Relaxed surfaces of Ba2GaN2 (I4/mmm)

Miller indices refer to the conventional cell with roughly a = 4.1 Å, c = 13.1 Å. A slab's termination, or an adsorbate's site, needn't be the most stable one. Unless it was free, the lattice is the bulk crystal's, which may come from another functional.

A (105) slab (12 Ba, 6 Ga and 12 N atoms), relaxed in r2SCAN+rVV10 with the first 14 atoms held:
30
Lattice="4.1643 0 0 -2.0822 12.2187 0 0 0 29.803" pbc="T T F"
Ba 2.082 5.941 12.199
N 2.082 10.866 12.26
N 0 4.102 13.183
Ba 0 9.027 13.245
Ga 2.082 11.819 13.812
Ba 2.082 2.392 14.379
N 2.082 7.318 14.44
N 0 0.554 15.363
Ba 0 5.479 15.424
Ga 2.082 8.271 15.991
N 2.082 3.769 16.62
Ba 0 11.063 16.558
N 2.082 9.224 17.543
Ba 0 1.931 17.604
Ba 2.082 3.772 8.924
Ga 0 6.652 9.531
Ba 2.082 9.21 9.958
N 0 4.863 10.162
N 0 1.886 10.453
Ba 2.082 0.352 10.815
N 0 7.961 11.001
Ga 0 3.421 11.471
Ga 2.082 4.45 18.332
N 0 12.129 18.802
Ba 0 7.519 18.988
N 2.082 5.985 19.35
N 2.082 3.008 19.641
Ba 2.082 10.88 19.845
Ga 2.082 1.219 20.272
Ba 0 4.099 20.879

A (103) slab (10 Ba, 5 Ga and 10 N atoms), relaxed in r2SCAN+rVV10 with the first 11 atoms held:
25
Lattice="4.1643 0 0 -2.0822 8.9404 0 0 0 30.2619" pbc="T T F"
Ga 0 6.243 12.152
Ba 2.082 3.397 12.283
N 0 7.546 13.424
N 0 2.03 13.859
Ba 2.082 6.179 15
Ga 0 3.333 15.131
Ba 2.082 0.487 15.262
N 0 4.636 16.403
N 2.082 8.061 16.838
Ba 2.082 3.27 17.979
Ga 0 0.424 18.11
Ba 0 2.787 9.154
Ga 2.082 0.114 9.356
Ba 2.082 6.257 9.452
N 2.082 1.77 10.338
N 0 7.516 10.464
N 0 4.69 11.105
Ba 0 0.034 11.99
Ba 0 6.633 18.272
N 0 1.976 19.157
N 2.082 8.09 19.798
N 2.082 4.897 19.924
Ba 2.082 0.41 20.809
Ga 2.082 6.553 20.906
Ba 0 3.879 21.107

A (110) slab (10 Ba, 5 Ga and 10 N atoms), relaxed in r2SCAN+rVV10 with the first 5 atoms held:
25
Lattice="5.8892 0 0 -2.9446 6.3963 0 0 0 27.5784" pbc="T T F"
Ga 0 0 13.789
N 0 1.821 13.789
Ba 2.945 1.945 13.789
Ba 0 4.452 13.789
N 2.945 4.575 13.789
Ga 0 0 7.795
Ba 2.945 1.994 7.948
Ba 0 4.402 7.948
N 0 1.767 8.007
N 2.945 4.629 8.007
N 2.945 1.812 10.551
N 0 4.584 10.551
Ba 0 1.946 10.86
Ba 2.945 4.45 10.86
Ga 2.945 0 11.096
Ga 2.945 0 16.482
Ba 0 1.946 16.718
Ba 2.945 4.45 16.718
N 2.945 1.812 17.027
N 0 4.584 17.027
N 0 1.767 19.571
Ba 2.945 1.994 19.631
Ba 0 4.402 19.631
N 2.945 4.629 19.571
Ga 0 0 19.783
